Relaxed crystal structures

DyMgSn (I4/mmm), relaxed in r2SCAN:
{"group": "I4/mmm", "cell": {"a": 4.382, "c": 15.848}, "sites": [["Dy", "4e", 0, 0, 0.1662], ["Mg", "4c", 0, 0.5, 0], ["Sn", "4e", 0, 0, 0.3637]]}

ScNbSn (I4/mmm), relaxed in r2SCAN:
{"group": "I4/mmm", "cell": {"a": 4.075, "c": 15.595}, "sites": [["Sc", "4e", 0, 0, 0.1693], ["Nb", "4c", 0, 0.5, 0], ["Sn", "4e", 0, 0, 0.3625]]}

ZrMoSn (I4/mmm), relaxed in r2SCAN:
{"group": "I4/mmm", "cell": {"a": 4.09, "c": 14.643}, "sites": [["Zr", "4e", 0, 0, 0.1584], ["Mo", "4c", 0, 0.5, 0], ["Sn", "4e", 0, 0, 0.3631]]}

NbRuSn (F-43m), relaxed in r2SCAN:
{"group": "F-43m", "cell": {"a": 6.189}, "sites": [["Nb", "4a", 0, 0, 0], ["Ru", "4c", 0.25, 0.25, 0.25], ["Sn", "4b", 0.5, 0.5, 0.5]]}

ZrRhSn (F-43m), relaxed in r2SCAN:
{"group": "F-43m", "cell": {"a": 6.334}, "sites": [["Zr", "4a", 0, 0, 0], ["Rh", "4c", 0.25, 0.25, 0.25], ["Sn", "4b", 0.5, 0.5, 0.5]]}

ZrRhSn (Cm), relaxed in r2SCAN:
{"group": "Cm", "cell": {"a": 7.867, "b": 4.699, "c": 7.661, "beta": 119.98}, "sites": [["Zr", "2a", 0, 0, 0], ["Zr", "2a", 0.0898, 0, 0.5132], ["Rh", "2a", 0.2935, 0, 0.9187], ["Rh", "2a", 0.3427, 0, 0.3567], ["Sn", "2a", 0.5532, 0, 0.7685], ["Sn", "2a", 0.6423, 0, 0.284]]}
